Relaxed surfaces of Cs4SiTe4 (P-43n)

Miller indices refer to the conventional cell with roughly a = 15.3 Å. A slab's termination, or an adsorbate's site, needn't be the most stable one. Unless it was free, the lattice is the bulk crystal's, which may come from another functional.

A (100) slab (32 Cs, 8 Si and 32 Te atoms), relaxed in r2SCAN+rVV10 with the first 38 atoms held:
72
Lattice="15.0668 0 0 0 15.0668 0 0 0 32.3978" pbc="T T F"
Cs 2.266 6.217 12.486
Cs 12.801 8.85 12.486
Cs 13.038 1.316 12.723
Cs 9.801 5.266 12.725
Cs 5.266 9.801 12.725
Cs 2.029 13.75 12.723
Te 9.116 1.411 12.842
Te 5.951 13.656 12.842
Si 7.533 0 14.224
Te 6.122 1.582 15.606
Te 8.944 13.484 15.606
Cs 2.267 2.267 15.723
Cs 6.217 5.505 15.725
Cs 8.85 9.562 15.725
Cs 12.799 12.799 15.723
Cs 13.75 5.267 15.962
Cs 1.316 9.799 15.962
Te 2.384 6.122 16.408
Te 12.682 8.944 16.408
Te 13.61 1.456 16.535
Te 1.456 13.61 16.535
Te 9.918 5.951 16.58
Te 5.149 9.116 16.58
Cs 9.799 2.029 16.674
Cs 5.267 13.038 16.674
Si 0 0 17.991
Si 3.767 7.533 17.991
Si 11.3 7.533 17.991
Cs 5.267 2.029 19.307
Cs 9.799 13.038 19.307
Te 1.456 1.456 19.447
Te 5.149 5.951 19.402
Te 9.918 9.116 19.402
Te 13.61 13.61 19.447
Te 12.682 6.122 19.573
Te 2.384 8.944 19.573
Cs 1.316 5.267 20.02
Cs 13.75 9.799 20.02
Cs 2.017 1.291 8.328
Cs 5.293 5.487 8.28
Cs 9.774 9.58 8.28
Cs 13.05 13.775 8.328
Cs 12.82 6.032 8.501
Cs 2.247 9.035 8.501
Te 1.5 5.144 8.868
Te 13.566 9.922 8.868
Te 8.955 6.012 9.009
Te 6.112 9.055 9.009
Te 13.617 2.331 9.068
Te 1.45 12.735 9.068
Si 7.533 7.533 10.439
Si 0.096 3.747 10.464
Si 14.971 11.32 10.464
Cs 5.611 2.286 11.848
Cs 9.456 12.781 11.848
Te 1.698 2.389 11.89
Te 6.061 6.097 11.92
Te 9.006 8.97 11.92
Te 13.368 12.678 11.89
Te 13.733 5.125 12.044
Te 1.333 9.941 12.044
Cs 12.788 2.185 20.155
Cs 8.832 5.513 20.176
Cs 6.235 9.553 20.176
Cs 2.278 12.882 20.155
Te 8.96 1.587 20.399
Te 6.107 13.48 20.399
Si 7.533 0 21.806
Te 5.983 1.438 23.18
Te 9.084 13.628 23.18
Cs 9.462 2.065 24.129
Cs 5.605 13.001 24.129

A (100) slab (32 Cs, 8 Si and 32 Te atoms), relaxed in r2SCAN+rVV10 with the first 28 atoms held:
72
Lattice="15.0668 0 0 0 15.0668 0 0 0 31.4468" pbc="T T F"
Cs 1.316 5.267 12.603
Cs 13.75 9.799 12.603
Cs 12.799 2.267 12.842
Cs 8.85 5.505 12.84
Cs 6.217 9.562 12.84
Cs 2.267 12.799 12.842
Te 8.944 1.582 12.959
Te 6.122 13.484 12.959
Si 7.533 0 14.341
Te 5.951 1.411 15.723
Te 9.116 13.656 15.723
Cs 2.029 1.316 15.842
Cs 5.266 5.266 15.84
Cs 9.801 9.801 15.84
Cs 13.038 13.75 15.842
Cs 12.801 6.217 16.079
Cs 2.266 8.85 16.079
Te 1.411 5.149 16.525
Te 13.656 9.918 16.525
Te 13.484 2.384 16.697
Te 8.99 6.077 16.651
Te 6.077 8.99 16.651
Te 1.582 12.682 16.697
Cs 9.562 2.266 16.791
Cs 5.505 12.801 16.791
Si 0 3.767 18.108
Si 7.533 7.533 18.108
Si 0 11.3 18.108
Cs 6.25 5.772 8.299
Cs 8.971 9.781 8.318
Cs 12.622 12.924 8.264
Te 8.927 13.529 8.262
Cs 2.141 2.3 8.372
Cs 13.655 5.36 8.561
Cs 1.346 9.808 8.615
Te 2.405 6.114 8.961
Te 12.692 8.966 9.042
Te 13.676 1.52 9.104
Te 1.547 13.673 9.067
Cs 9.895 1.837 9.194
Te 9.89 5.973 9.166
Te 5.151 9.135 9.194
Cs 5.468 12.953 9.191
Si 0.05 0.011 10.536
Si 3.771 7.52 10.568
Si 11.284 7.543 10.589
Cs 9.816 12.996 11.835
Te 5.17 5.902 11.938
Te 1.503 1.47 12.024
Cs 5.262 2.015 12.008
Te 9.906 9.095 12.031
Te 13.653 13.629 11.982
Te 12.679 6.108 12.158
Te 2.392 8.904 12.175
Cs 5.283 2.471 19.275
Cs 9.671 12.684 19.376
Te 1.536 2.354 19.521
Te 13.535 12.716 19.527
Te 6.033 6.121 19.565
Te 9.01 8.939 19.592
Te 13.617 5.143 19.667
Te 1.442 9.914 19.668
Cs 12.87 8.897 20.133
Cs 2.178 6.145 20.182
Cs 13.088 1.362 20.406
Cs 5.343 9.777 20.388
Cs 2.083 13.71 20.436
Te 9.242 1.219 20.545
Cs 9.621 5.193 20.463
Te 6.111 13.559 20.527
Si 7.16 0.441 21.547
Te 5.994 1.76 23.111

A (210) slab (64 Cs, 16 Si and 64 Te atoms), relaxed in r2SCAN+rVV10 with the first 102 atoms held:
144
Lattice="15.0668 0 0 0 33.6904 0 0 0 34.3363" pbc="T T F"
Te 1.456 7.389 12.647
Te 9.918 24.138 12.555
Te 2.384 24.368 12.631
Te 13.484 15.805 12.734
Te 13.656 32.803 12.657
Si 7.533 10.107 12.917
Te 8.99 29.67 13.186
Cs 12.801 29.095 13.317
Cs 9.799 4.653 13.375
Cs 13.038 12.038 13.423
Cs 1.316 20.755 13.482
Cs 2.267 3.696 13.587
Te 9.116 11.975 13.561
Cs 5.505 13.312 13.848
Cs 8.85 20.649 13.8
Te 5.149 21.614 13.817
Te 13.61 4.784 13.95
Te 1.582 13.28 13.996
Te 12.682 21.537 14.047
Te 1.411 29.972 14.072
Te 6.122 3.898 14.252
Cs 5.266 29.307 14.274
Si 0 6.738 14.601
Si 0 15.161 14.601
Si 3.767 23.583 14.601
Si 11.3 23.583 14.601
Si 0 32.006 14.601
Cs 5.266 17.859 14.928
Te 6.122 9.578 14.95
Te 1.411 17.194 15.13
Te 1.582 0.196 15.207
Te 12.682 25.63 15.156
Te 13.61 8.692 15.252
Cs 5.505 0.164 15.355
Te 5.149 25.553 15.385
Cs 8.85 26.517 15.402
Te 9.116 1.502 15.642
Cs 2.267 9.78 15.615
Cs 1.316 26.411 15.721
Cs 13.038 1.438 15.779
Cs 9.799 8.823 15.827
Cs 12.801 18.071 15.885
Te 8.99 17.496 16.016
Si 7.533 3.369 16.286
Te 13.656 14.364 16.545
Te 13.484 31.362 16.469
Cs 9.562 31.5 16.532
Te 1.456 6.087 16.555
Te 2.384 22.799 16.571
Te 9.918 23.029 16.648
Cs 5.267 6.468 17.005
Cs 9.801 13.803 16.956
Te 8.944 5.313 17.083
Te 6.077 14.891 17.319
Cs 6.217 22.464 17.429
Cs 13.75 22.782 17.535
Cs 12.799 5.724 17.643
Cs 2.266 14.442 17.7
Te 5.951 30.927 17.774
Cs 2.029 31.075 17.806
Si 7.533 16.845 17.97
Cs 2.029 2.616 18.134
Te 5.951 2.764 18.166
Cs 2.266 19.249 18.24
Cs 12.799 27.966 18.297
Cs 13.75 10.908 18.405
Cs 6.217 11.227 18.511
Te 6.077 18.799 18.622
Cs 5.267 27.222 18.936
Te 8.944 28.377 18.858
Cs 9.801 19.887 18.984
Te 9.918 10.661 19.293
Cs 9.562 2.191 19.408
Te 2.384 10.891 19.37
Te 13.656 19.327 19.395
Te 1.456 27.604 19.385
Te 13.484 2.328 19.472
Si 7.533 30.321 19.655
Te 8.99 16.194 19.924
Cs 12.801 15.619 20.055
Cs 9.799 24.867 20.113
Cs 1.316 7.279 20.22
Cs 13.038 32.252 20.161
Cs 2.267 23.91 20.325
Te 9.116 32.189 20.299
Cs 8.85 7.173 20.538
Te 5.149 8.137 20.555
Cs 5.505 33.526 20.586
Te 13.61 24.998 20.688
Te 1.582 33.495 20.734
Te 12.682 8.061 20.785
Te 1.411 16.496 20.811
Cs 5.266 15.831 21.012
Te 6.122 24.112 20.99
Si 0 1.685 21.339
Si 3.767 10.107 21.339
Si 11.3 10.107 21.339
Si 0 18.53 21.339
Si 0 26.952 21.339
Te 6.122 29.793 21.688
Te 1.411 3.718 21.868
Te 12.682 12.153 21.894
Cs 5.789 31.193 8.148
Te 9.198 30.869 9.305
Cs 9.324 11.288 9.935
Cs 9.616 27.287 10.32
Te 6.065 28.387 10.53
Te 5.962 10.785 11.069
Si 7.59 30.308 11.172
Cs 1.774 15.919 11.473
Cs 12.883 7.644 11.709
Te 6.139 32.314 11.732
Cs 2.271 32.563 11.656
Cs 13.791 24.292 11.84
Cs 6.066 24.749 11.811
Te 8.992 8.174 12.08
Cs 5.253 7.161 12.178
Cs 9.85 33.284 12.2
Te 1.617 20.405 21.939
Cs 5.526 20.478 22.001
Te 13.58 28.909 21.962
Te 5.149 12.128 22.098
Cs 8.937 13.014 22.133
Cs 2.175 29.953 22.263
Cs 1.316 12.927 22.353
Cs 13.064 21.595 22.401
Te 9.157 21.678 22.369
Cs 9.749 29.115 22.518
Cs 12.938 4.56 22.565
Si 7.559 23.539 23.017
Te 13.522 17.925 23.225
Te 13.642 0.938 23.279
Te 2.374 9.384 23.311
Te 1.417 26.305 23.311
Te 9.929 9.497 23.376
Te 8.986 25.498 23.841
Cs 5.244 26.488 23.772
Cs 6.139 9.119 24.05
Cs 13.738 9.391 24.143
Cs 12.832 26.059 24.213
Cs 2.053 1.086 24.304
Cs 1.83 17.771 24.454
Te 5.999 22.859 24.871
Cs 9.378 22.382 25.988

A (211) slab (64 Cs, 16 Si and 64 Te atoms), relaxed in r2SCAN+rVV10 with the first 74 atoms held:
144
Lattice="21.3077 0 0 0 26.0965 0 0 0 31.6208" pbc="T T F"
Cs 15.813 10.418 12.407
Cs 5.495 23.467 12.407
Te 18.097 7.421 13.219
Te 3.21 20.469 13.219
Te 13.864 7.223 13.359
Te 7.444 20.271 13.359
Te 2.643 8.347 13.546
Te 18.665 21.395 13.546
Cs 18.942 1.72 13.72
Si 2.663 10.874 13.698
Cs 2.365 14.768 13.72
Si 18.644 23.922 13.698
Cs 7.447 1.309 14.012
Cs 13.861 1.309 14.012
Cs 7.447 14.357 14.012
Cs 13.861 14.357 14.012
Cs 2.365 0.897 14.301
Te 8.011 7.223 14.341
Cs 18.942 13.945 14.301
Te 13.297 20.271 14.341
Te 10.654 12.207 14.538
Te 10.654 25.256 14.538
Cs 0 5.659 14.608
Cs 0 18.707 14.608
Te 0.567 11.573 14.932
Te 20.741 24.621 14.932
Cs 4.655 5.459 15.042
Te 4.639 11.804 14.978
Cs 16.652 18.507 15.042
Te 16.669 24.852 14.978
Cs 11.158 4.973 15.095
Cs 10.15 18.021 15.095
Cs 16.148 5.459 15.914
Cs 5.159 18.507 15.914
Te 16.102 11.804 15.96
Te 5.206 24.852 15.96
Cs 12.944 9.596 16.214
Cs 8.364 22.644 16.214
Cs 19.018 9.322 16.407
Cs 2.29 22.37 16.407
Cs 7.86 10.418 16.505
Cs 13.448 23.467 16.505
Te 7.849 3.998 16.832
Si 7.99 6.524 16.773
Te 13.459 17.046 16.832
Si 13.317 19.572 16.773
Te 2.06 3.509 17.122
Te 19.248 3.509 17.122
Te 2.06 16.557 17.122
Te 19.248 16.557 17.122
Cs 2.794 9.322 17.28
Cs 18.514 22.37 17.28
Te 13.459 3.072 17.486
Te 7.849 16.12 17.486
Cs 10.15 1.11 17.827
Te 10.087 7.454 17.844
Cs 11.158 14.158 17.827
Te 11.221 20.503 17.844
Te 6.015 7.421 18.077
Te 15.292 20.469 18.077
Cs 0 0.422 18.311
Cs 16.652 0.897 18.268
Si 0 4.349 18.311
Te 0 6.872 18.311
Si 15.981 10.874 18.311
Cs 0 13.47 18.311
Cs 4.655 13.945 18.268
Si 0 17.398 18.311
Te 0 19.92 18.311
Si 5.327 23.922 18.311
Te 15.86 8.347 18.405
Te 5.448 21.395 18.405
Cs 5.159 1.72 18.558
Cs 16.148 14.768 18.558
Te 2.66 2.984 8.25
Te 18.647 16.033 8.25
Cs 10.794 0.89 8.607
Cs 10.513 13.938 8.607
Cs 20.889 0.726 9.07
Cs 5.814 1.002 9.086
Cs 0.418 13.775 9.07
Cs 15.494 14.05 9.086
Te 15.869 7.363 9.786
Te 5.438 20.411 9.786
Cs 18.922 5.235 10.138
Cs 2.386 18.283 10.138
Cs 13.09 4.904 10.435
Cs 2.931 6.042 10.434
Cs 8.218 17.952 10.435
Cs 18.377 19.09 10.434
Si 2.656 2.262 10.651
Te 18.591 12.766 10.74
Si 18.651 15.31 10.651
Te 2.716 25.814 10.74
Te 12.702 12.131 10.933
Te 8.606 25.179 10.933
Te 8.568 12.122 11.002
Te 12.74 25.17 11.002
Te 2.745 11.726 11.332
Te 18.563 24.775 11.332
Te 0.55 3.229 11.725
Te 20.758 16.277 11.725
Cs 20.73 9.858 11.784
Cs 0.578 22.906 11.784
Te 4.654 3.115 11.949
Te 16.654 16.163 11.949
Te 10.619 2.482 12.028
Te 10.689 15.53 12.028
Si 15.986 6.508 12.132
Si 10.642 13.003 12.145
Si 5.322 19.557 12.132
Si 10.665 26.051 12.145
Cs 10.713 9.141 12.242
Cs 5.965 9.693 12.174
Cs 10.594 22.189 12.242
Cs 15.343 22.742 12.174
Te 16.139 3.971 12.272
Te 5.169 17.019 12.272
Te 13.902 11.781 19.411
Te 7.405 24.829 19.411
Te 18.108 11.593 19.49
Te 3.2 24.642 19.49
Te 7.927 12.727 19.742
Te 13.38 25.775 19.742
Cs 13.067 6.04 19.776
Cs 8.241 19.089 19.776
Si 13.353 2.197 19.854
Si 7.954 15.245 19.854
Cs 3.06 5.649 20.046
Cs 18.247 18.697 20.046
Cs 18.19 5.547 20.166
Cs 3.118 18.596 20.166
Cs 8.426 5.311 20.315
Cs 12.882 18.359 20.315
Te 0.04 3.474 20.658
Te 21.267 16.522 20.658
Te 11.233 2.955 21.037
Te 10.075 16.003 21.037
Te 15.336 3.124 21.132
Te 5.971 16.172 21.132
Cs 15.895 9.952 21.856
Cs 5.412 23 21.856
Cs 13.306 0.827 23.218
Cs 8.001 13.875 23.218
